Relaxed structures from a DFT study of the gas-phase ligand exchange Ni(CH2CHCH2)Cp + AlH(CH3)2 → NiHCp + Al(CH2CHCH2)(CH3)2

They can include metastable forms and fragments. Learned potentials proposed many of the starting structures.

An intermediate (1 Al, 10 C, 17 H and 1 Ni atoms, singlet), relaxed in ωB97X-D3(BJ):
29
pbc="F F F"
Ni 0.17 0.216 -0.949
C 1.005 2.04 -0.633
H 2.033 1.925 -0.278
H 0.875 2.561 -1.585
C -0.048 1.974 0.274
H -1.032 2.306 -0.081
C 0.076 1.624 1.702
H 0.997 2.04 2.14
H -0.799 1.941 2.284
C 0.218 -1.23 -2.529
H 1.047 -1.915 -2.704
C -0.873 -1.453 -1.593
H -1.005 -2.343 -0.979
C -1.759 -0.355 -1.666
H -2.678 -0.225 -1.096
C -1.148 0.605 -2.523
H -1.546 1.594 -2.755
C 0.031 0.023 -3.118
H 0.693 0.512 -3.831
Al 0.303 -0.38 1.652
C 1.939 -1.033 2.534
H 2.83 -0.437 2.27
H 2.16 -2.084 2.28
H 1.832 -0.984 3.633
C -1.346 -1.439 1.841
H -1.632 -1.488 2.908
H -1.219 -2.483 1.505
H -2.208 -1.017 1.298
H 1.085 -0.494 -0.003

The reactants' complex (1 Al, 10 C, 17 H and 1 Ni atoms, singlet), relaxed in ωB97X-D3(BJ):
29
pbc="F F F"
Ni -0.364 -1.111 0.232
C -1.683 -2.547 -0.31
H -1.125 -3.43 0.025
H -2.103 -2.603 -1.318
C -2.242 -1.676 0.64
H -3.01 -0.959 0.33
C -1.515 -1.436 1.824
H -0.957 -2.253 2.3
H -1.808 -0.616 2.484
C 2.373 -0.994 -0.958
H 3.188 -1.608 -0.573
C 1.079 -1.483 -1.346
H 0.823 -2.533 -1.5
C 0.296 -0.377 -1.75
H -0.662 -0.414 -2.27
C 1.097 0.817 -1.575
H 0.895 1.758 -2.098
C 2.397 0.378 -1.135
H 3.233 1.041 -0.905
Al 0.29 1.349 0.322
C 1.504 2.487 1.361
H 1.042 2.805 2.312
H 1.755 3.409 0.807
H 2.455 1.984 1.606
C -1.578 1.949 0.123
H -1.623 3.003 -0.204
H -2.16 1.36 -0.606
H -2.113 1.899 1.088
H 0.517 -0.195 1.097
